Relaxed structures: P6/mmm MgB2(10-11) on P-6m2 NbN(10-10)

3 cells of MgB2(10-11) on 5 of NbN(10-10), with [01-1-1] along [1-21-6]; the film is strained by +4.0% and +0.8% in the plane and −1.4% along its normal. The learned potential PET-MAD placed the film on the substrate, for up to three pairs of terminations. DFT then relaxed up to 6 Å on each side of the interface, with the rest of the substrate held and the rest of the film rigid, and the same atoms of each slab alone.

The interface (36 B, 18 Mg, 25 N and 25 Nb atoms), relaxed in r2SCAN+rVV10:
104
Lattice="-5.7455 2.9481 0 -2.8728 -5.8961 0 0 0 38.4" pbc="T T F"
Nb -5.746 -2.95 7.539
Nb -2.873 -2.95 7.539
Nb -5.746 -0.002 7.539
Nb -2.873 -0.002 7.539
Nb 0 -0.002 7.539
N -4.311 -4.425 8.381
N -7.184 -1.477 8.381
N -4.311 -1.477 8.381
N -1.439 -1.477 8.381
N -4.311 1.471 8.381
Nb -2.874 -4.423 10.065
Nb -5.747 -1.475 10.065
Nb -2.874 -1.475 10.065
Nb -5.747 1.473 10.065
Nb -2.874 1.473 10.065
N -7.185 -2.949 10.926
N -4.312 -2.949 10.926
N -1.439 -2.949 10.926
N -4.312 -0.001 10.926
N -1.439 -0.001 10.926
Nb -5.745 -2.948 12.63
Nb -2.873 -2.948 12.63
Nb -5.745 0 12.63
Nb -2.873 0 12.63
Nb 0 0 12.63
N -4.309 -4.422 13.481
N -7.182 -1.474 13.481
N -4.309 -1.474 13.481
N -1.436 -1.474 13.481
N -4.309 1.474 13.481
Nb -5.743 -4.417 15.184
Nb -2.867 -4.423 15.173
Nb -5.743 -1.469 15.183
Nb -2.869 -1.463 15.171
Nb -5.742 1.477 15.186
N -4.306 -2.942 16.028
N -7.17 0.001 16.015
N -1.425 0.012 16.031
N -7.178 -2.954 16.051
N -4.314 0.019 16.054
Nb -2.848 -2.961 17.677
Nb -5.733 -2.909 17.727
Nb -2.863 -0.013 17.715
Nb -5.753 0.023 17.773
Nb -0.002 -0.001 17.76
N -7.145 -1.475 18.409
N -1.528 -1.49 18.36
N -4.282 -1.441 18.407
N -4.254 -4.413 18.47
N -4.311 1.553 18.655
B -3.747 -4.307 19.897
B -4.458 -1.348 19.907
B -5.17 1.629 19.983
Mg -6.75 -1.938 20.448
Mg -1.778 -1.894 20.403
Mg -2.974 0.926 20.537
B -0.36 0.074 20.64
B -4.383 -2.907 20.711
B -5.298 0.042 20.67
B -6.315 -0.275 22.098
B -1.482 -0.261 22.103
B -5.321 -3.209 22.177
Mg -2.98 -4.038 22.471
Mg -3.946 -1.12 22.461
Mg -4.89 1.872 22.489
B -6.352 -1.914 22.846
B -1.559 -1.92 22.811
B -2.505 1.022 22.836
B -7.395 -2.266 24.206
B -2.607 -2.26 24.196
B -3.568 0.669 24.198
Mg -5.026 -3.095 24.576
Mg -5.983 -0.146 24.554
Mg -1.194 -0.149 24.563
B -2.664 -3.922 24.918
B -3.622 -0.974 24.918
B -4.579 1.974 24.918
B -3.715 -4.284 26.307
B -4.672 -1.336 26.307
B -5.63 1.613 26.307
Mg -7.082 -2.151 26.631
Mg -2.294 -2.151 26.631
Mg -3.252 0.797 26.631
B -4.725 -2.983 26.992
B -5.683 -0.034 26.992
B -0.895 -0.034 26.992
B -5.775 -3.334 28.4
B -6.732 -0.386 28.4
B -1.944 -0.386 28.4
Mg -3.389 -4.158 28.64
Mg -4.346 -1.21 28.64
Mg -5.304 1.738 28.64
B -6.71 -2.01 29.074
B -1.922 -2.01 29.074
B -2.88 0.938 29.074
B -7.782 -2.366 30.637
B -2.994 -2.366 30.637
B -3.952 0.582 30.637
Mg -5.377 -3.184 30.82
Mg -6.335 -0.236 30.82
Mg -1.547 -0.236 30.82
B -2.923 -3.973 30.965
B -3.88 -1.025 30.965
B -4.838 1.923 30.965

The strained slab of P6/mmm MgB2(10-11) alone (36 B and 18 Mg atoms), relaxed in r2SCAN+rVV10:
54
Lattice="-5.7455 2.9481 0 -2.8728 -5.8961 0 0 0 24" pbc="T T F"
B -3.483 -4.207 6.565
B -4.44 -1.259 6.565
B -5.398 1.689 6.565
Mg -6.768 -2.042 6.743
Mg -1.98 -2.042 6.743
Mg -2.938 0.906 6.743
B -4.355 -2.862 6.893
B -5.312 0.087 6.893
B -0.524 0.086 6.893
B -5.419 -3.214 8.521
B -6.377 -0.266 8.521
B -1.589 -0.266 8.521
Mg -2.981 -4.006 8.922
Mg -3.939 -1.057 8.922
Mg -4.896 1.891 8.922
B -6.344 -1.888 9.162
B -1.556 -1.888 9.162
B -2.514 1.06 9.162
B -7.404 -2.239 10.605
B -2.616 -2.239 10.605
B -3.574 0.709 10.605
Mg -5.027 -3.061 10.961
Mg -5.984 -0.113 10.961
Mg -1.196 -0.113 10.961
B -2.653 -3.882 11.307
B -3.61 -0.934 11.307
B -4.568 2.014 11.307
B -3.703 -4.244 12.696
B -4.661 -1.296 12.696
B -5.618 1.652 12.696
Mg -7.07 -2.111 13.02
Mg -2.283 -2.111 13.02
Mg -3.24 0.837 13.02
B -4.713 -2.943 13.381
B -5.671 0.005 13.381
B -0.883 0.005 13.381
B -5.763 -3.294 14.789
B -6.721 -0.346 14.789
B -1.933 -0.346 14.789
Mg -3.377 -4.118 15.029
Mg -4.335 -1.17 15.029
Mg -5.292 1.778 15.029
B -6.699 -1.971 15.463
B -1.911 -1.971 15.463
B -2.868 0.977 15.463
B -7.771 -2.326 17.026
B -2.983 -2.326 17.026
B -3.94 0.622 17.026
Mg -5.366 -3.144 17.209
Mg -6.323 -0.196 17.209
Mg -1.535 -0.196 17.209
B -2.911 -3.934 17.354
B -3.869 -0.986 17.354
B -4.826 1.963 17.354
